Relaxed structures from a DFT study of an O vacancy near the interface of SiO2 on 4H-SiC(11-20)

They can include metastable forms and reference structures, such as a clean host or a free molecule. Learned potentials proposed many of the starting structures, and made any amorphous part.

A periodic cell (C80H4O56Si106, charge +1, net moment 1 μB), relaxed in r2SCAN:
246
Lattice="10.6618 0 0 0 10.0772 0 0.455 0.5969 26.1351" pbc="T T T"
C 8.137 2.145 0.533
Si 2.786 0.129 0.634
C 2.854 2.05 0.589
C 4.54 7.083 0.636
Si 8.119 0.217 0.686
C 0.952 4.525 0.749
Si 4.581 5.187 0.709
C 10.028 7.221 0.722
Si 6.33 7.657 0.674
C 6.381 9.572 0.709
Si 1.038 2.634 0.762
Si 6.399 2.768 0.846
C 6.355 4.625 0.817
Si 9.935 5.353 0.783
C 1.06 9.513 0.758
Si 1.151 7.668 0.88
Si 0.119 0.175 2.231
Si 5.443 0.16 2.239
Si 3.707 2.673 2.199
Si 9.046 2.744 2.16
C 3.691 4.556 2.223
C 7.261 7.133 2.223
Si 3.712 7.71 2.249
Si 9.043 7.782 2.23
C 3.673 9.615 2.198
C 9.002 9.671 2.214
C 0.138 2.061 2.255
C 5.474 2.052 2.265
C 9.039 4.635 2.268
Si 1.916 5.167 2.28
Si 7.261 5.25 2.323
C 1.973 7.037 2.36
C 2.803 2.063 3.739
C 8.143 2.098 3.724
Si 2.795 0.169 3.758
Si 8.129 0.204 3.766
Si 1.022 2.687 3.799
Si 6.364 2.699 3.806
C 1.024 4.568 3.808
C 6.357 4.586 3.814
Si 4.582 5.207 3.784
Si 9.918 5.225 3.813
C 4.609 7.105 3.77
C 9.912 7.126 3.778
Si 1.034 7.725 3.825
Si 6.375 7.742 3.782
C 1.023 9.615 3.764
C 6.357 9.627 3.763
Si 0.134 0.174 5.317
Si 5.464 0.175 5.314
C 0.135 2.066 5.323
C 5.468 2.069 5.321
Si 3.689 2.691 5.302
Si 9.025 2.702 5.304
C 3.691 4.58 5.312
C 9.024 4.589 5.331
Si 1.917 5.21 5.34
Si 7.248 5.218 5.347
C 1.921 7.105 5.344
C 7.254 7.113 5.314
Si 3.698 7.73 5.314
Si 9.025 7.743 5.322
C 3.688 9.619 5.295
C 9.015 9.633 5.3
Si 2.798 0.173 6.846
Si 8.129 0.18 6.849
C 2.798 2.068 6.834
C 8.13 2.074 6.839
C 4.585 7.107 6.841
C 6.353 9.623 6.846
Si 1.021 2.693 6.869
Si 6.353 2.695 6.868
C 1.026 4.581 6.869
C 6.356 4.583 6.869
Si 4.581 5.212 6.859
Si 9.914 5.217 6.869
C 9.914 7.113 6.853
Si 1.029 7.733 6.874
Si 6.359 7.735 6.854
C 1.021 9.622 6.852
C 5.461 2.069 8.398
C 10.79 2.071 8.407
Si 3.683 2.691 8.383
Si 9.016 2.696 8.393
C 3.691 4.579 8.39
C 9.023 4.584 8.395
Si 1.917 5.213 8.409
Si 7.248 5.215 8.405
C 1.919 7.108 8.399
C 7.251 7.109 8.384
Si 3.695 7.73 8.382
Si 9.025 7.736 8.394
C 3.685 9.618 8.38
C 9.015 9.624 8.384
Si 5.461 10.252 8.392
Si 10.791 10.255 8.398
C 2.788 2.063 9.907
C 8.12 2.07 9.928
Si 6.345 2.692 9.947
C 1.029 4.581 9.945
C 6.36 4.581 9.939
Si 4.584 5.209 9.932
Si 9.917 5.214 9.931
C 4.59 7.102 9.902
C 9.921 7.109 9.924
Si 1.031 7.735 9.936
Si 6.365 7.733 9.922
C 1.012 9.626 9.936
C 6.346 9.622 9.926
Si 2.79 10.247 9.924
Si 8.123 10.252 9.926
Si 1.014 2.694 9.958
Si 3.667 2.684 11.442
C 7.279 7.108 11.447
Si 3.702 7.717 11.432
C 5.444 2.071 11.488
C 10.772 2.084 11.517
Si 9.002 2.695 11.469
C 3.694 4.566 11.463
C 9.033 4.583 11.461
Si 1.928 5.213 11.484
Si 7.256 5.212 11.473
C 1.927 7.107 11.461
Si 9.049 7.739 11.467
C 3.676 9.607 11.459
C 9.006 9.626 11.46
Si 5.441 10.256 11.465
Si 10.78 10.262 11.483
C 2.733 2.038 12.92
C 4.649 7.039 12.9
C 8.082 2.05 12.999
Si 6.329 2.692 13.047
C 6.376 4.574 13.027
Si 4.595 5.163 13.008
Si 9.947 5.234 12.98
C 9.95 7.116 13.011
Si 1.068 7.746 13.012
Si 6.382 7.743 12.959
C 0.996 9.623 13.018
C 6.304 9.633 12.996
Si 2.762 10.236 12.995
Si 8.082 10.23 12.996
Si 1.016 2.727 13.073
C 1.077 4.624 13.055
Si 3.563 2.596 14.445
Si 8.969 2.732 14.448
Si 3.853 7.682 14.395
C 9.032 4.612 14.489
Si 7.282 5.302 14.507
C 2.071 7.206 14.524
C 7.258 7.162 14.507
Si 9.018 7.703 14.54
C 3.719 9.524 14.482
C 8.984 9.559 14.478
Si 10.694 10.216 14.524
C 5.351 2.043 14.575
C 10.714 2.035 14.6
C 3.718 4.501 14.589
Si 1.986 5.328 14.604
Si 5.445 10.225 14.588
H 8.49 9.938 15.381
H 2.86 2.086 15.638
O 4.747 7.259 15.734
O 0.957 5.051 15.834
O 3.053 9.48 15.807
O 6.19 9.466 15.847
O 5.458 2.7 15.891
O 6.426 5.012 15.871
Si 10.011 5.309 15.928
O 9.694 6.92 15.867
Si 1.783 8.402 15.947
O 0.554 9.456 15.876
O 8.431 2.34 15.966
O 0.323 2.421 16.015
Si 4.976 4.293 15.985
Si 6.281 7.817 15.968
Si 9.66 2.796 16.95
O 9.596 4.415 17.235
O 1.687 7.566 17.317
O 4.323 4.627 17.418
O 6.908 7.478 17.432
O 9.621 2.036 18.346
Si 1.764 7.78 18.905
Si 7.163 8.122 18.901
O 8.631 8.826 18.944
Si 4.534 4.259 18.961
O 4.035 2.758 19.238
O 3.353 7.984 19.183
O 5.876 9.092 19.162
O 6.106 4.328 19.325
O 0.689 8.951 19.264
O 3.643 10.388 19.628
O 1.399 6.483 19.815
Si 4.411 9.004 19.836
Si 9.262 2.051 19.913
O 3.704 5.232 19.922
Si 9.887 9.161 19.934
O 7.165 7.074 20.128
Si 3.232 1.736 20.152
O 1.66 2.052 20.152
O 7.712 2.413 20.176
O 9.66 0.595 20.459
Si 6.86 3.704 20.608
O 10.093 3.161 20.743
Si 2.427 5.691 20.789
Si 0.934 2.98 21.267
O 7.703 4.859 21.339
O 9.893 8.253 21.275
O 1.655 4.416 21.414
O 4.582 8.643 21.406
Si 7.161 6.363 21.575
O 5.73 3.256 21.683
O 3.6 1.798 21.755
O 3.005 6.592 22.013
O 5.649 6.353 22.169
Si 4.393 7.358 22.371
Si 4.936 2.163 22.5
O 0.998 2.245 22.728
O 8.107 7.063 22.69
Si 9.094 8.364 22.685
O 5.871 0.923 22.982
O 4.382 7.88 23.898
O 10.159 8.279 23.932
O 10.071 3.707 24.015
O 7.826 2.199 24.071
O 4.793 2.695 24.117
Si 0.906 3.055 24.119
O 2.387 3.817 24.231
Si 6.41 1.53 24.387
O 7.608 4.661 24.417
Si 8.672 3.424 24.792
Si 3.724 3.575 25.15
Si 3.928 8.337 25.363
Si 10.268 8.984 25.381
O 4.394 5.014 25.503
Si 7.785 5.858 25.516
O 7.476 7.47 25.484
O 0.926 9.973 25.538
O 3.795 9.977 25.452
O 9.084 10.093 25.487
O 0.797 2.456 25.619
O 6.24 10.573 25.567
O 9.394 5.614 25.677
O 2.445 7.726 25.696
H 6.116 2.912 25.767
H 1.935 5.519 26.012

A periodic cell (C80H4O56Si106, charge +1, net moment 1 μB), relaxed in r2SCAN:
246
Lattice="10.6618 0 0 0 10.0772 0 0.455 0.5969 26.1351" pbc="T T T"
C 8.117 2.122 0.519
Si 2.796 0.153 0.621
C 2.831 2.068 0.585
C 4.537 7.071 0.642
Si 8.11 0.222 0.727
Si 4.568 5.175 0.708
C 10.03 7.223 0.725
Si 6.328 7.615 0.676
C 6.408 9.522 0.657
Si 1.03 2.638 0.766
Si 6.337 2.73 0.775
C 0.937 4.533 0.764
C 6.339 4.598 0.817
Si 9.922 5.347 0.784
C 1.071 9.517 0.758
Si 1.162 7.672 0.881
Si 9.029 2.733 2.149
Si 0.131 0.176 2.235
Si 5.434 0.154 2.188
Si 3.697 2.667 2.188
C 3.682 4.551 2.229
C 7.262 7.108 2.222
Si 3.71 7.709 2.247
Si 9.037 7.768 2.238
C 3.665 9.612 2.191
C 9.017 9.657 2.212
C 5.465 2.039 2.255
C 0.125 2.058 2.256
C 9.029 4.623 2.264
Si 1.909 5.162 2.284
Si 7.249 5.224 2.316
C 1.971 7.034 2.359
C 2.795 2.059 3.737
C 8.134 2.089 3.716
C 6.353 9.617 3.729
Si 2.796 0.167 3.754
Si 8.124 0.197 3.759
Si 1.014 2.682 3.798
Si 6.351 2.684 3.788
C 1.016 4.564 3.812
C 6.347 4.573 3.811
Si 4.574 5.199 3.781
Si 9.91 5.214 3.81
C 4.604 7.099 3.768
C 9.91 7.116 3.777
Si 1.031 7.72 3.824
Si 6.371 7.732 3.772
C 1.023 9.61 3.766
Si 0.13 0.17 5.314
Si 5.46 0.169 5.295
C 0.127 2.061 5.323
C 5.462 2.061 5.314
Si 3.683 2.684 5.297
Si 9.017 2.695 5.297
C 3.685 4.574 5.313
C 9.016 4.582 5.328
Si 1.911 5.204 5.341
Si 7.239 5.209 5.341
C 1.917 7.1 5.343
C 7.248 7.106 5.309
Si 3.694 7.725 5.311
Si 9.019 7.735 5.319
C 3.685 9.613 5.291
C 9.01 9.626 5.293
Si 2.794 0.169 6.841
Si 8.123 0.175 6.843
C 2.793 2.064 6.833
C 8.124 2.069 6.835
C 4.58 7.102 6.84
Si 6.354 7.729 6.848
C 1.016 9.617 6.85
C 6.348 9.617 6.833
Si 1.016 2.688 6.866
Si 6.346 2.689 6.86
C 1.02 4.577 6.87
C 6.35 4.578 6.866
Si 4.575 5.207 6.858
Si 9.907 5.212 6.866
C 9.909 7.108 6.851
Si 1.024 7.729 6.871
C 5.456 2.066 8.394
C 10.785 2.068 8.405
Si 3.678 2.688 8.38
Si 9.01 2.693 8.389
C 3.686 4.576 8.391
C 9.017 4.581 8.393
Si 1.911 5.209 8.408
Si 7.242 5.211 8.402
C 1.914 7.105 8.399
C 7.245 7.106 8.381
Si 3.69 7.727 8.379
Si 9.019 7.732 8.391
C 3.68 9.615 8.377
C 9.009 9.621 8.379
Si 5.456 10.248 8.382
Si 10.786 10.252 8.395
C 2.783 2.061 9.907
C 8.115 2.068 9.925
Si 6.34 2.69 9.943
C 1.024 4.58 9.946
C 6.355 4.579 9.938
Si 4.579 5.206 9.933
Si 9.911 5.212 9.928
C 4.585 7.1 9.902
C 9.916 7.107 9.922
Si 1.026 7.733 9.935
Si 6.359 7.731 9.918
C 1.007 9.624 9.933
C 6.341 9.62 9.92
Si 2.786 10.245 9.921
Si 8.117 10.25 9.921
Si 1.009 2.693 9.954
Si 3.663 2.683 11.441
C 7.272 7.108 11.444
Si 3.696 7.716 11.432
C 5.439 2.07 11.485
C 10.768 2.084 11.514
Si 8.998 2.695 11.467
C 3.69 4.565 11.469
C 9.028 4.583 11.461
Si 1.923 5.213 11.484
Si 7.25 5.211 11.471
C 1.921 7.107 11.463
Si 9.043 7.739 11.463
C 3.671 9.606 11.459
C 9 9.626 11.457
Si 5.436 10.255 11.46
Si 10.776 10.262 11.479
C 2.731 2.04 12.922
C 4.641 7.039 12.904
C 8.078 2.052 12.999
Si 6.324 2.692 13.044
C 6.371 4.574 13.028
Si 4.59 5.163 13.015
Si 9.942 5.235 12.978
C 9.944 7.118 13.009
Si 1.063 7.748 13.014
Si 6.375 7.743 12.955
C 0.991 9.624 13.015
C 6.297 9.633 12.992
Si 2.757 10.238 12.994
Si 8.076 10.232 12.991
Si 1.013 2.73 13.066
C 1.074 4.626 13.058
Si 3.559 2.598 14.45
Si 8.966 2.735 14.447
Si 3.845 7.685 14.399
C 9.028 4.615 14.489
Si 7.277 5.304 14.506
C 2.063 7.212 14.535
C 7.252 7.164 14.503
Si 9.011 7.709 14.534
C 3.712 9.526 14.485
C 8.978 9.563 14.473
Si 10.687 10.224 14.516
C 5.349 2.045 14.573
C 10.713 2.042 14.588
C 3.716 4.503 14.608
Si 1.982 5.33 14.61
Si 5.439 10.228 14.584
H 8.485 9.943 15.376
H 2.863 2.08 15.643
O 4.742 7.263 15.739
O 0.951 5.066 15.841
O 3.05 9.483 15.813
O 6.188 9.47 15.841
O 5.47 2.696 15.889
O 6.427 5.016 15.876
Si 10.005 5.322 15.925
O 9.686 6.932 15.866
O 0.548 9.476 15.873
O 8.447 2.341 15.975
O 0.338 2.438 15.996
Si 4.984 4.285 16.006
Si 6.277 7.822 15.96
Si 1.771 8.416 15.954
Si 9.685 2.812 16.94
O 9.594 4.429 17.233
O 1.637 7.611 17.343
O 6.911 7.492 17.426
O 4.373 4.6 17.463
O 9.699 2.064 18.344
Si 1.699 7.791 18.934
Si 7.118 8.174 18.881
O 8.567 8.925 18.941
Si 4.552 4.274 19.022
O 5.806 9.104 19.116
O 3.287 7.975 19.232
O 4.189 2.741 19.317
O 0.612 8.947 19.333
O 6.088 4.463 19.48
O 3.57 10.391 19.579
O 1.321 6.49 19.834
Si 4.354 9.026 19.823
Si 9.313 2.153 19.9
O 3.612 5.213 19.915
Si 9.81 9.259 19.933
O 7.775 2.553 20.13
O 7.16 7.159 20.136
Si 3.36 1.736 20.237
O 1.803 2.139 20.256
O 9.64 0.686 20.475
O 10.177 3.214 20.745
Si 6.894 3.77 20.7
Si 2.379 5.728 20.807
Si 0.998 3.027 21.332
O 9.695 8.428 21.338
O 7.74 4.963 21.395
O 4.582 8.689 21.394
O 1.638 4.492 21.521
Si 7.078 6.421 21.557
O 3.845 1.669 21.782
O 5.899 3.227 21.836
O 2.948 6.687 21.99
O 5.564 6.361 22.112
Si 4.348 7.41 22.358
Si 5.091 2.131 22.673
O 7.914 7.209 22.739
O 1.032 2.28 22.782
Si 9.018 8.352 22.765
O 6.073 0.845 22.962
O 8.164 2.039 23.933
O 4.391 7.91 23.89
O 10.091 8.338 23.946
O 10.095 3.803 24.038
Si 7.247 0.729 24.059
O 4.582 2.759 24.064
Si 0.905 3.128 24.154
O 2.295 3.975 24.317
O 7.619 4.567 24.428
Si 8.712 3.351 24.77
Si 3.692 3.605 25.118
Si 3.946 8.351 25.37
Si 10.259 8.993 25.43
O 6.442 10.496 25.433
O 4.367 5.045 25.507
Si 7.764 5.795 25.518
O 7.457 7.425 25.471
O 3.863 9.991 25.473
O 9.048 10.104 25.467
O 0.771 2.462 25.627
O 0.888 9.998 25.552
H 6.039 2.891 25.735
O 9.378 5.643 25.677
O 2.447 7.76 25.68
H 1.923 5.521 26.028

A periodic cell (C80H4O56Si106, charge +2), relaxed in r2SCAN:
246
Lattice="10.6618 0 0 0 10.0772 0 0.455 0.5969 26.1351" pbc="T T T"
C 8.119 2.123 0.521
Si 2.783 0.167 0.62
C 2.81 2.099 0.551
Si 8.129 0.182 0.715
Si 4.541 5.213 0.736
C 4.543 7.097 0.657
C 10.034 7.212 0.722
Si 6.338 7.622 0.701
C 6.412 9.518 0.735
Si 0.997 2.643 0.762
Si 6.393 2.737 0.836
C 0.922 4.537 0.784
C 6.31 4.583 0.803
Si 9.913 5.342 0.801
C 1.068 9.518 0.762
Si 1.169 7.67 0.889
Si 5.431 0.137 2.228
Si 0.124 0.168 2.244
C 5.444 2.032 2.219
Si 3.671 2.682 2.179
Si 9.029 2.73 2.179
C 3.672 4.56 2.241
C 7.262 7.091 2.231
Si 9.039 7.761 2.247
C 3.657 9.626 2.193
C 9.012 9.65 2.224
C 0.116 2.052 2.256
C 9.016 4.617 2.273
Si 1.897 5.167 2.304
Si 7.242 5.214 2.334
Si 3.705 7.721 2.261
C 1.97 7.037 2.368
C 2.789 2.062 3.73
C 8.123 2.083 3.723
Si 2.788 0.17 3.762
Si 8.12 0.189 3.774
Si 1.007 2.682 3.805
Si 6.345 2.686 3.797
C 1.007 4.561 3.821
C 6.335 4.568 3.816
Si 4.563 5.202 3.797
Si 9.904 5.213 3.825
C 4.599 7.101 3.775
C 9.908 7.113 3.782
Si 1.028 7.72 3.836
Si 6.367 7.726 3.789
C 1.019 9.609 3.771
C 6.349 9.613 3.753
Si 0.125 0.167 5.325
Si 5.454 0.162 5.314
C 0.121 2.057 5.324
C 5.453 2.056 5.307
Si 3.674 2.684 5.301
Si 9.011 2.692 5.311
C 3.678 4.573 5.319
C 9.009 4.577 5.334
C 1.913 7.097 5.349
C 7.245 7.1 5.315
Si 3.688 7.724 5.323
Si 9.015 7.732 5.329
C 3.679 9.613 5.294
C 9.006 9.622 5.301
Si 1.904 5.202 5.354
Si 7.235 5.206 5.353
Si 2.789 0.166 6.85
C 2.787 2.06 6.832
C 8.118 2.063 6.84
C 4.577 7.098 6.844
C 6.344 9.613 6.843
Si 8.119 0.17 6.855
Si 1.01 2.685 6.875
Si 6.342 2.685 6.865
C 1.014 4.572 6.875
C 6.344 4.572 6.869
Si 4.57 5.204 6.867
Si 9.903 5.208 6.876
C 9.906 7.104 6.855
Si 1.02 7.725 6.881
Si 6.35 7.725 6.859
C 1.012 9.613 6.855
C 5.451 2.06 8.394
C 10.781 2.062 8.409
Si 3.674 2.683 8.385
Si 9.007 2.687 8.399
C 3.682 4.571 8.393
C 9.013 4.575 8.398
Si 1.907 5.204 8.416
Si 7.239 5.205 8.409
C 1.911 7.1 8.402
C 7.243 7.1 8.384
Si 3.686 7.722 8.386
Si 9.016 7.727 8.399
C 3.677 9.61 8.38
C 9.007 9.615 8.385
Si 5.452 10.243 8.393
Si 10.783 10.246 8.404
C 2.78 2.054 9.908
C 8.113 2.062 9.931
Si 6.338 2.684 9.948
C 1.021 4.572 9.949
C 6.352 4.572 9.94
Si 4.577 5.2 9.935
Si 9.909 5.206 9.936
C 4.584 7.094 9.902
C 9.915 7.1 9.926
Si 1.024 7.727 9.94
Si 6.358 7.724 9.924
C 1.005 9.618 9.938
C 6.339 9.614 9.926
Si 2.783 10.239 9.926
Si 8.116 10.244 9.93
Si 1.007 2.686 9.962
Si 3.662 2.676 11.444
C 7.274 7.1 11.446
Si 3.696 7.71 11.433
C 5.438 2.063 11.488
C 10.766 2.076 11.52
Si 8.997 2.687 11.475
C 3.688 4.558 11.466
C 9.027 4.575 11.466
Si 1.922 5.205 11.487
Si 7.251 5.203 11.474
C 1.922 7.099 11.462
Si 9.043 7.731 11.469
C 3.671 9.599 11.459
C 9.001 9.617 11.463
Si 5.435 10.249 11.466
Si 10.775 10.255 11.487
C 2.729 2.03 12.922
C 4.646 7.031 12.899
C 8.079 2.042 13.007
Si 6.325 2.684 13.049
C 6.372 4.566 13.029
Si 4.591 5.155 13.007
Si 9.943 5.225 12.983
C 9.946 7.107 13.013
Si 1.064 7.739 13.011
Si 6.378 7.737 12.955
C 0.992 9.615 13.021
C 6.3 9.627 12.997
Si 2.759 10.229 12.994
Si 8.078 10.223 12.998
Si 1.012 2.719 13.074
C 1.072 4.615 13.059
Si 3.558 2.59 14.448
Si 3.851 7.676 14.392
Si 8.967 2.722 14.458
C 9.03 4.602 14.496
Si 7.282 5.296 14.505
C 2.069 7.2 14.522
C 7.257 7.156 14.502
Si 9.016 7.697 14.54
C 3.719 9.518 14.48
C 8.981 9.552 14.481
Si 10.69 10.209 14.527
C 5.348 2.039 14.579
C 10.714 2.027 14.603
C 3.715 4.497 14.59
Si 1.982 5.321 14.604
Si 5.443 10.222 14.588
H 8.486 9.932 15.382
H 2.859 2.083 15.644
O 4.745 7.256 15.737
O 0.956 5.052 15.84
O 3.048 9.48 15.803
O 6.189 9.461 15.849
O 5.462 2.703 15.892
O 6.429 5.015 15.874
Si 10.009 5.304 15.931
O 9.687 6.915 15.875
Si 1.783 8.4 15.932
O 0.548 9.447 15.885
O 8.444 2.329 15.986
O 0.337 2.415 16.017
Si 4.979 4.295 15.975
Si 6.28 7.814 15.953
Si 9.681 2.792 16.954
O 9.606 4.409 17.247
O 1.709 7.564 17.311
O 4.34 4.651 17.415
O 6.92 7.486 17.426
O 9.67 2.033 18.363
Si 4.57 4.28 18.947
Si 1.828 7.798 18.883
Si 7.192 8.153 18.866
O 8.682 8.831 18.917
O 4.058 2.789 19.231
O 3.414 7.995 19.166
O 0.757 8.991 19.247
O 5.929 9.132 19.168
O 6.145 4.341 19.319
O 3.662 10.406 19.575
O 1.441 6.532 19.832
Si 4.449 9.043 19.816
Si 9.947 9.219 19.846
Si 9.308 2.074 19.923
O 3.768 5.27 19.925
Si 3.279 1.748 20.144
O 7.231 7.127 20.125
O 1.699 2.056 20.174
O 7.758 2.423 20.191
O 9.678 0.595 20.478
Si 6.881 3.701 20.603
O 10.141 3.164 20.774
Si 2.484 5.719 20.779
O 9.985 8.276 21.224
Si 0.995 3.001 21.283
O 7.733 4.881 21.32
O 1.699 4.451 21.395
O 4.616 8.689 21.393
Si 7.143 6.358 21.518
O 3.672 1.785 21.723
O 5.772 3.291 21.691
O 3.037 6.634 22.01
O 5.685 6.421 22.184
Si 4.409 7.42 22.374
Si 4.878 2.332 22.587
Si 9.455 7.908 22.625
O 8.149 7.058 22.667
O 1.059 2.316 22.767
O 5.786 1.116 23.18
O 4.404 7.93 23.899
O 10.204 8.323 23.921
O 8.015 2.115 24.04
O 4.456 3.073 23.952
O 10.045 3.802 23.971
Si 0.86 3.155 24.132
O 2.169 4.111 24.331
O 7.59 4.621 24.42
Si 6.61 1.495 24.49
Si 8.701 3.42 24.786
Si 3.569 3.751 25.117
Si 3.951 8.367 25.376
Si 10.281 8.996 25.443
O 4.298 5.141 25.534
Si 7.75 5.822 25.529
O 7.46 7.438 25.482
O 0.917 9.992 25.541
O 3.83 10.008 25.461
O 9.069 10.057 25.486
O 6.365 10.404 25.528
O 0.733 2.487 25.606
H 6.152 2.72 25.562
O 9.367 5.614 25.684
O 2.458 7.758 25.688
H 1.895 5.55 26.054

A periodic cell (C80H4O56Si106, charge +1, net moment 1 μB), relaxed in r2SCAN:
246
Lattice="10.6618 0 0 0 10.0772 0 0.455 0.5969 26.1351" pbc="T T T"
C 8.111 2.098 0.526
Si 2.802 0.135 0.617
C 2.835 2.048 0.587
C 4.547 7.05 0.645
C 6.417 9.493 0.598
Si 8.107 0.208 0.732
Si 4.575 5.156 0.698
C 10.042 7.205 0.73
Si 6.339 7.598 0.661
C 1.079 9.494 0.742
Si 1.033 2.615 0.757
Si 6.339 2.702 0.762
C 0.939 4.511 0.763
C 6.341 4.571 0.81
Si 9.924 5.334 0.772
Si 1.168 7.65 0.875
Si 5.443 0.132 2.145
Si 9.027 2.716 2.13
Si 0.123 0.157 2.215
Si 3.701 2.649 2.178
C 3.685 4.533 2.228
C 7.265 7.089 2.223
Si 3.715 7.691 2.238
Si 9.041 7.754 2.227
C 3.67 9.594 2.192
C 9.012 9.642 2.233
C 0.125 2.041 2.254
C 5.465 2.02 2.254
C 9.031 4.606 2.262
Si 1.912 5.146 2.274
Si 7.25 5.206 2.299
C 1.976 7.017 2.363
Si 2.799 0.152 3.741
C 2.795 2.045 3.737
C 8.135 2.075 3.718
C 6.353 9.602 3.718
Si 8.124 0.182 3.756
Si 1.014 2.667 3.785
Si 6.352 2.668 3.775
C 1.017 4.549 3.811
C 6.348 4.558 3.809
Si 4.576 5.185 3.77
Si 9.91 5.201 3.797
C 4.606 7.084 3.77
C 9.912 7.102 3.78
Si 1.033 7.706 3.815
Si 6.375 7.718 3.759
C 1.024 9.596 3.758
Si 0.13 0.159 5.301
Si 5.46 0.157 5.276
C 0.126 2.05 5.322
C 5.461 2.049 5.313
Si 3.683 2.673 5.285
Si 9.015 2.685 5.285
C 3.685 4.563 5.314
C 9.016 4.571 5.329
Si 1.911 5.194 5.329
Si 7.239 5.199 5.327
C 1.917 7.089 5.346
C 7.248 7.095 5.31
Si 3.695 7.714 5.302
Si 9.02 7.725 5.311
C 3.685 9.602 5.291
C 9.01 9.615 5.3
Si 2.794 0.161 6.831
Si 8.123 0.167 6.836
C 2.792 2.056 6.833
C 8.122 2.061 6.837
Si 6.346 2.681 6.847
Si 4.574 5.201 6.847
C 4.58 7.095 6.843
Si 6.354 7.722 6.839
C 1.016 9.61 6.849
C 6.347 9.61 6.83
Si 1.014 2.681 6.854
C 1.019 4.569 6.87
C 6.349 4.569 6.866
Si 9.907 5.205 6.855
C 9.909 7.101 6.854
Si 1.024 7.722 6.864
C 5.452 2.06 8.393
C 10.782 2.064 8.404
Si 3.674 2.684 8.369
Si 9.008 2.689 8.377
C 3.684 4.572 8.393
C 9.015 4.576 8.394
Si 1.91 5.207 8.399
Si 7.241 5.208 8.39
C 1.913 7.102 8.403
C 7.244 7.102 8.383
Si 3.689 7.722 8.374
Si 9.019 7.728 8.384
C 3.679 9.611 8.38
C 9.008 9.617 8.382
Si 5.454 10.242 8.372
Si 10.785 10.247 8.385
C 2.778 2.06 9.905
C 8.112 2.067 9.926
Si 1.004 2.695 9.942
Si 6.339 2.691 9.926
C 1.022 4.58 9.947
C 6.352 4.577 9.938
Si 4.577 5.208 9.924
Si 9.91 5.213 9.92
C 4.583 7.1 9.908
C 9.915 7.107 9.925
Si 1.025 7.732 9.932
Si 6.359 7.728 9.913
C 1.006 9.624 9.934
C 6.34 9.618 9.921
Si 2.783 10.244 9.915
Si 8.117 10.248 9.915
Si 3.655 2.69 11.427
C 7.271 7.108 11.449
Si 3.694 7.719 11.434
C 5.43 2.068 11.482
C 10.763 2.087 11.515
Si 8.992 2.701 11.457
C 3.688 4.57 11.471
C 9.026 4.585 11.462
Si 1.92 5.22 11.479
Si 7.251 5.213 11.461
C 1.921 7.112 11.471
Si 9.044 7.741 11.46
C 3.669 9.61 11.465
C 8.999 9.629 11.457
Si 5.434 10.251 11.454
Si 10.775 10.264 11.473
C 2.73 2.047 12.921
C 4.636 7.05 12.918
C 8.063 2.053 13.007
Si 6.319 2.703 13.006
C 6.364 4.574 13.029
Si 4.587 5.172 13.012
Si 9.942 5.245 12.975
C 9.945 7.127 13.01
Si 6.377 7.74 12.96
Si 1.064 7.758 13.02
C 0.99 9.634 13.014
C 6.298 9.633 12.992
Si 2.755 10.245 12.994
Si 8.079 10.232 12.99
Si 1.002 2.743 13.06
C 1.076 4.637 13.059
Si 3.53 2.627 14.442
Si 8.963 2.75 14.449
Si 3.854 7.686 14.426
C 9.031 4.628 14.484
Si 7.284 5.306 14.504
C 7.251 7.164 14.511
Si 9.012 7.716 14.534
C 3.702 9.55 14.512
C 8.978 9.572 14.473
Si 10.687 10.24 14.511
C 5.343 2.037 14.614
C 10.709 2.057 14.581
C 3.717 4.513 14.615
Si 1.978 5.348 14.613
C 2.067 7.236 14.557
Si 5.47 10.21 14.589
H 8.493 9.952 15.381
H 2.869 2.091 15.648
O 0.952 5.086 15.842
O 4.753 7.267 15.757
O 3.058 9.499 15.824
O 6.202 9.466 15.848
O 5.496 2.689 15.861
O 6.435 4.988 15.869
Si 10.004 5.34 15.927
O 9.695 6.949 15.858
O 0.558 9.518 15.87
O 8.445 2.355 15.969
O 0.33 2.465 15.977
Si 4.975 4.309 16.022
Si 6.296 7.818 15.992
Si 1.757 8.44 15.998
Si 9.681 2.832 16.945
O 9.582 4.451 17.221
O 6.941 7.492 17.438
O 1.569 7.671 17.389
O 4.378 4.587 17.471
O 9.709 2.102 18.342
Si 7.075 8.186 18.918
Si 1.58 7.803 19.006
O 8.471 9.02 18.99
Si 4.544 4.307 19.06
O 5.706 9.044 19.063
O 4.173 2.778 19.336
O 3.161 8.021 19.296
O 0.464 8.898 19.446
O 6.073 4.513 19.507
O 3.577 10.429 19.563
O 1.252 6.448 19.838
Si 4.288 9.033 19.84
Si 9.32 2.231 19.906
O 3.579 5.275 19.881
O 7.79 2.658 20.101
Si 9.677 9.31 20.061
O 7.126 7.167 20.153
Si 3.365 1.756 20.264
O 1.802 2.139 20.262
O 9.646 0.782 20.483
O 10.207 3.294 20.721
Si 6.893 3.833 20.737
Si 2.35 5.741 20.815
Si 1.006 3.034 21.34
O 7.724 5.025 21.443
O 4.551 8.704 21.401
O 1.691 4.475 21.547
O 9.407 8.611 21.478
Si 7.049 6.484 21.615
O 3.86 1.683 21.795
O 5.909 3.23 21.845
O 2.897 6.725 21.982
O 5.494 6.339 22.063
Si 4.316 7.411 22.352
Si 5.135 2.102 22.688
O 1.018 2.266 22.776
O 7.749 7.322 22.805
O 6.095 0.821 22.924
Si 8.696 8.646 22.944
O 8.188 1.941 23.917
O 4.386 7.891 23.889
Si 7.374 10.581 23.903
O 9.959 8.345 23.958
O 4.592 2.742 24.068
O 10.081 3.761 24.06
Si 0.89 3.095 24.161
O 2.284 3.942 24.33
O 7.616 4.509 24.434
Si 8.682 3.254 24.734
Si 3.694 3.581 25.108
O 6.522 10.415 25.346
Si 3.96 8.333 25.37
Si 10.281 8.967 25.403
O 4.359 5.024 25.509
Si 7.777 5.755 25.5
O 7.459 7.384 25.483
O 0.964 9.925 25.513
O 3.881 9.971 25.483
O 9.153 10.128 25.547
O 0.777 2.417 25.634
H 6.036 2.832 25.739
O 9.386 5.627 25.673
O 2.472 7.721 25.697
H 1.925 5.497 26.026
